Relaxed point defects in PdZnTi6 (Pm-3)

Each is one defect in a periodic cell, named by the atoms that it adds and removes. Nearby atoms may have rearranged, and its site needn't be the most stable one. Unless it was free, the lattice is the bulk crystal's, which may come from another functional.

One Zn vacancy (Pd8Ti48Zn7), relaxed in r2SCAN+rVV10:
63
Lattice="-0.015 -0.015 -10.0674 -10.0674 -0.015 -0.015 0.015 10.0674 0.015" pbc="T T T"
Ti -2.516 1.255 -10.063
Pd -0.011 5.019 -10.057
Ti -7.544 6.27 -10.063
Ti -2.508 6.284 -10.058
Ti -5.021 2.519 -8.809
Ti -0.015 2.516 -8.794
Ti -10.063 7.536 -8.797
Ti -5.037 7.543 -8.792
Ti -1.278 -0.012 -7.566
Zn -2.524 2.502 -7.55
Ti -6.307 5.019 -7.565
Ti -1.266 5.015 -7.557
Zn -7.55 7.528 -7.55
Ti -6.292 10.024 -7.568
Ti -3.782 -0.011 -7.544
Ti -8.809 5.032 -7.533
Ti -3.77 5.016 -7.535
Zn -2.517 7.536 -7.543
Ti -8.794 10.038 -7.536
Ti -5.034 2.487 -6.307
Ti -0.028 2.485 -6.292
Ti -5.038 7.52 -6.304
Ti 0.003 7.528 -6.294
Pd -5.038 -0.015 -5.044
Ti -7.533 1.243 -5.021
Ti -2.509 1.26 -5.037
Ti -7.565 3.745 -5.034
Ti -2.533 3.748 -5.038
Pd -5.032 5.02 -5.032
Pd 0 5.023 -5.023
Ti -7.535 6.283 -5.036
Ti -2.502 6.29 -5.028
Ti -7.557 8.787 -5.038
Ti -2.525 8.787 -5.028
Pd -10.057 10.041 -5.033
Ti -10.063 2.509 -3.782
Ti -5.036 2.518 -3.77
Ti -10.058 7.544 -3.768
Ti -5.028 7.55 -3.762
Ti -8.797 -0.011 -2.516
Ti -6.309 -0.012 -2.54
Ti -3.768 -0.006 -2.508
Ti -1.272 -0.006 -2.531
Zn -7.55 2.502 -2.524
Zn -2.517 2.509 -2.517
Ti -8.792 5.016 -2.509
Ti -6.304 5.014 -2.533
Ti -3.762 5.025 -2.502
Ti -1.265 5.025 -2.525
Zn -7.543 7.536 -2.517
Zn -2.509 7.543 -2.509
Ti -5.038 2.495 -1.266
Ti 0.003 2.501 -1.263
Ti -5.028 7.527 -1.265
Ti 0.009 7.536 -1.257
Pd -5.033 -0.004 -0.011
Ti -7.536 1.259 -0.015
Ti -7.568 3.76 -0.028
Ti -2.525 3.759 0.003
Pd -5.029 5.03 0
Ti -7.551 8.789 0.003
Ti -2.516 8.796 0.009
Pd 0.013 10.066 0.013
